Relaxed structures: Pm-3n V3Ge(100) on Fm-3m Au(100)

2 cells of V3Ge(100) on 5 of Au(100), with [01-1] along [01-3]; the film is strained by −2.8% and −2.8% in the plane and +2.3% along its normal. The learned potential PET-MAD placed the film on the substrate, for up to three pairs of terminations. DFT then relaxed up to 6 Å on each side of the interface, with the rest of the substrate held and the rest of the film rigid, and the same atoms of each slab alone.

The interface (30 Au, 10 Ge and 30 V atoms), relaxed in r2SCAN+rVV10:
70
Lattice="2.9074 5.8147 0 -5.8147 2.9074 0 0 0 35.84" pbc="T T F"
Au -1.451 1.448 6.504
Au -4.358 4.355 6.504
Au -1.451 4.355 6.504
Au 1.456 4.355 6.504
Au -1.451 7.262 6.504
Au -2.906 2.9 8.541
Au 0.001 2.9 8.541
Au -2.906 5.807 8.541
Au 0.001 5.807 8.541
Au -2.906 8.715 8.541
Au -1.447 1.457 10.609
Au -4.354 4.364 10.609
Au -1.447 4.364 10.609
Au 1.46 4.364 10.609
Au -1.447 7.271 10.609
Au -0.003 5.783 12.534
Au -2.844 2.98 12.585
Au 2.89 5.784 12.694
Au 0.035 2.858 12.764
Au -2.96 5.889 12.776
Au -1.437 4.357 14.64
Au -0.931 7.313 14.627
Au -4.512 4.159 14.749
Au 1.183 5.252 14.955
Au -1.154 1.945 15.774
Au -3.095 6.158 15.865
Au -5.615 2.812 17.262
Au -2.93 3.691 17.262
Au 0.299 3.842 17.291
Au -0.529 6.565 17.258
V -1.199 1.854 18.457
V -3.035 6.107 18.484
V -3.89 2.049 19.647
V -4.651 4.354 19.628
Ge -2.086 3.943 19.805
Ge 2.257 5.389 19.81
V -0.275 5.752 19.77
V 0.464 3.533 19.883
V -1.392 1.741 20.833
V -2.782 6.124 20.846
Ge 0.828 2.45 22.146
V -5.375 2.822 22.125
V -3.156 3.56 22.128
Ge -0.631 6.835 22.124
V -1.015 4.276 22.151
V 1.209 5.017 22.154
V -1.367 1.745 23.325
V -2.807 6.11 23.327
V -3.894 2.084 24.528
V 0.467 3.538 24.528
Ge -2.084 3.926 24.527
V -4.637 4.313 24.528
Ge 2.277 5.38 24.527
V -0.276 5.767 24.528
V -1.357 1.746 25.745
V -2.811 6.107 25.745
Ge 0.823 2.471 26.87
V -5.373 2.829 26.93
V -3.158 3.567 26.926
V -1.012 4.282 26.93
V 1.203 5.021 26.926
Ge -0.631 6.832 26.87
V -1.358 1.748 28.21
V -2.812 6.109 28.21
V -3.859 1.973 29.239
V 0.502 3.427 29.239
V -4.678 4.426 29.241
V -0.317 5.88 29.241
Ge -2.087 3.927 29.313
Ge 2.274 5.381 29.313

The strained slab of Pm-3n V3Ge(100) alone (10 Ge and 30 V atoms), relaxed in r2SCAN+rVV10:
40
Lattice="2.9074 5.8147 0 -5.8147 2.9074 0 0 0 24" pbc="T T F"
V -1.087 1.852 6.633
V -3.099 6.028 6.633
Ge -2.09 3.941 7.704
Ge 2.271 5.394 7.707
V -3.87 2.014 7.798
V 0.457 3.568 7.839
V -4.636 4.311 7.843
V -0.309 5.867 7.801
V -1.384 1.754 8.865
V -2.794 6.129 8.865
Ge 0.818 2.488 10.181
V -5.388 2.841 10.155
V -3.151 3.587 10.154
V -1.028 4.295 10.154
V 1.21 5.041 10.154
Ge -0.635 6.849 10.208
V -1.355 1.763 11.373
V -2.824 6.119 11.373
V -3.898 2.1 12.563
V 0.463 3.554 12.563
Ge -2.088 3.942 12.562
V -4.641 4.329 12.563
Ge 2.273 5.395 12.562
V -0.28 5.782 12.563
V -1.362 1.761 13.78
V -2.815 6.122 13.78
Ge 0.818 2.486 14.905
Ge -0.635 6.847 14.905
V -5.377 2.844 14.965
V -3.162 3.583 14.96
V -1.016 4.298 14.965
V 1.199 5.036 14.96
V -1.362 1.763 16.245
V -2.816 6.124 16.245
V -3.863 1.989 17.274
V 0.498 3.442 17.274
Ge -2.091 3.943 17.348
V -4.682 4.442 17.276
Ge 2.27 5.396 17.348
V -0.321 5.896 17.276

The interface (30 Au, 10 Ge and 30 V atoms), relaxed in r2SCAN+rVV10:
70
Lattice="2.9074 5.8147 0 -5.8147 2.9074 0 0 0 38.4" pbc="T T F"
Au -1.451 1.448 7.602
Au -4.358 4.355 7.602
Au -1.451 4.355 7.602
Au 1.456 4.355 7.602
Au -1.451 7.262 7.602
Au -2.906 2.9 9.639
Au 0.001 2.9 9.639
Au -2.906 5.807 9.639
Au 0.001 5.807 9.639
Au -2.906 8.715 9.639
Au -1.447 1.457 11.707
Au -4.354 4.364 11.707
Au -1.447 4.364 11.707
Au 1.46 4.364 11.707
Au -1.447 7.271 11.707
Au -2.899 2.912 13.748
Au -2.923 5.841 13.74
Au 0.031 5.796 13.74
Au -5.788 2.915 13.77
Au -0.011 2.908 13.772
Au -1.427 1.366 15.82
Au -1.489 4.443 15.76
Au -4.371 4.454 15.821
Au -1.402 7.195 15.757
Au 1.462 4.364 15.884
Au -2.898 2.909 17.667
Au -0.172 3.102 17.798
Au -2.716 8.53 17.799
Au -3.323 5.59 18.413
Au 0.435 6.042 18.415
Ge 0.011 1.453 20.129
V -3.978 2.559 20.087
V -1.816 3.254 20.088
V 0.421 3.973 20.205
Ge -1.444 5.814 20.196
V -3.307 7.655 20.206
V -3.642 5.074 21.189
V 0.755 6.553 21.189
V -0.349 2.514 22.503
Ge -2.897 2.906 22.466
V -5.445 3.299 22.503
Ge 1.464 4.36 22.534
V -1.087 4.737 22.499
V -1.798 6.89 22.499
V -3.618 5.079 23.685
V 0.731 6.548 23.684
Ge 0.011 1.453 24.899
V -3.966 2.551 24.875
V -1.827 3.261 24.875
V 0.386 4.002 24.885
Ge -1.443 5.814 24.894
V -3.272 7.625 24.885
V -3.624 5.087 26.079
V 0.737 6.54 26.079
Ge -2.896 2.906 27.248
Ge 1.465 4.36 27.248
V -0.344 2.517 27.305
V -5.45 3.295 27.302
V -1.089 4.749 27.302
V -1.797 6.878 27.305
V -3.624 5.087 28.588
V 0.737 6.541 28.588
V -3.908 2.57 29.638
V -1.891 3.242 29.644
V 0.453 4.024 29.638
V -3.344 7.603 29.644
Ge 0.009 1.452 29.789
Ge -1.444 5.813 29.789
V -3.626 5.089 30.809
V 0.735 6.543 30.809

The strained slab of Pm-3n V3Ge(100) alone (10 Ge and 30 V atoms), relaxed in r2SCAN+rVV10:
40
Lattice="2.9074 5.8147 0 -5.8147 2.9074 0 0 0 24" pbc="T T F"
Ge 0.01 1.453 6.586
Ge -1.443 5.814 6.586
V -3.916 2.567 6.781
V -1.877 3.247 6.779
V 0.445 4.021 6.781
V -3.331 7.608 6.779
V -3.624 5.087 7.691
V 0.737 6.54 7.691
V -0.346 2.524 9.024
V -5.447 3.289 9.022
V -1.085 4.743 9.022
V -1.799 6.885 9.024
Ge -2.896 2.906 9.101
Ge 1.465 4.36 9.101
V -3.623 5.087 10.239
V 0.738 6.54 10.239
Ge 0.011 1.453 11.425
V -3.977 2.546 11.426
V -1.816 3.267 11.427
V 0.384 4 11.426
Ge -1.443 5.814 11.425
V -3.27 7.628 11.427
V -3.623 5.087 12.616
V 0.738 6.54 12.616
V -0.343 2.517 13.842
Ge -2.896 2.906 13.785
V -5.45 3.295 13.839
Ge 1.465 4.36 13.785
V -1.089 4.749 13.839
V -1.797 6.878 13.842
V -3.623 5.087 15.125
V 0.738 6.541 15.125
V -3.908 2.57 16.175
V -1.89 3.242 16.181
V 0.454 4.024 16.175
V -3.344 7.603 16.181
Ge 0.01 1.452 16.327
Ge -1.444 5.813 16.327
V -3.626 5.089 17.347
V 0.735 6.543 17.347
